Relaxed structures from a DFT study of the gas-phase abstraction Ir(acac)(cod) + H → Ir(CH3C(O)CHC(CH2)O)(cod) + H2; acac: acetylacetonate, cod: 1,5-cyclooctadiene

They can include metastable forms and fragments. Learned potentials proposed many of the starting structures.

A free molecule (13 C, 18 H, 1 Ir and 2 O atoms, doublet), relaxed in ωB97X-D3(BJ):
34
pbc="F F F"
Ir -0.04 -0.022 0.078
C -2.809 -3.289 0.303
H -3.026 -3.263 1.373
H -3.29 -4.037 -0.331
C -1.893 -2.332 -0.248
O -1.379 -1.486 0.578
C -1.635 -2.399 -1.64
H -2.158 -3.177 -2.197
C -0.775 -1.563 -2.373
C -0.62 -1.776 -3.859
H 0.439 -1.975 -4.084
H -1.235 -2.605 -4.234
H -0.896 -0.848 -4.384
O -0.082 -0.605 -1.898
C 0.637 1.844 -0.548
H 0.416 1.96 -1.617
C 1.752 1.024 -0.22
H 2.289 0.574 -1.064
C 2.573 1.202 1.056
H 2.553 2.259 1.365
H 3.629 0.973 0.846
C 2.06 0.29 2.185
H 2.303 0.711 3.178
H 2.576 -0.682 2.125
C 0.571 0.015 2.067
H 0.241 -0.915 2.549
C -0.426 1.008 1.861
H -1.439 0.755 2.197
C -0.113 2.501 1.785
H 0.776 2.725 2.394
H -0.938 3.07 2.24
C 0.09 2.957 0.329
H 0.738 3.852 0.28
H -0.883 3.255 -0.093

The reactants' complex (13 C, 20 H, 1 Ir and 2 O atoms, doublet), relaxed in ωB97X-D3(BJ):
36
pbc="F F F"
Ir 0.098 0.113 0.01
C -4.138 0.903 0.538
H -4.999 0.855 -0.141
H -4.324 0.26 1.412
H -4.018 1.932 0.908
C -2.851 0.469 -0.124
O -1.834 0.509 0.638
C -2.877 0.058 -1.469
H -3.844 0.092 -1.971
C -1.801 -0.463 -2.209
C -2.044 -0.957 -3.615
H -1.391 -0.401 -4.306
H -1.758 -2.018 -3.676
H -3.09 -0.841 -3.928
O -0.598 -0.583 -1.813
C 2.06 0.182 -0.745
H 2.036 0.299 -1.834
C 1.798 -1.123 -0.236
H 1.554 -1.891 -0.98
C 2.401 -1.632 1.073
H 2.639 -2.702 0.968
H 3.363 -1.13 1.256
C 1.439 -1.427 2.252
H 1.988 -1.333 3.208
H 0.796 -2.315 2.351
C 0.529 -0.226 2.045
H -0.413 -0.264 2.605
C 0.978 1.076 1.67
H 0.352 1.912 1.997
C 2.455 1.411 1.453
H 3.07 0.8 2.132
H 2.632 2.455 1.751
C 2.897 1.217 -0.011
H 2.78 2.17 -0.55
H 3.969 0.953 -0.067
H 0.146 1.641 -0.591
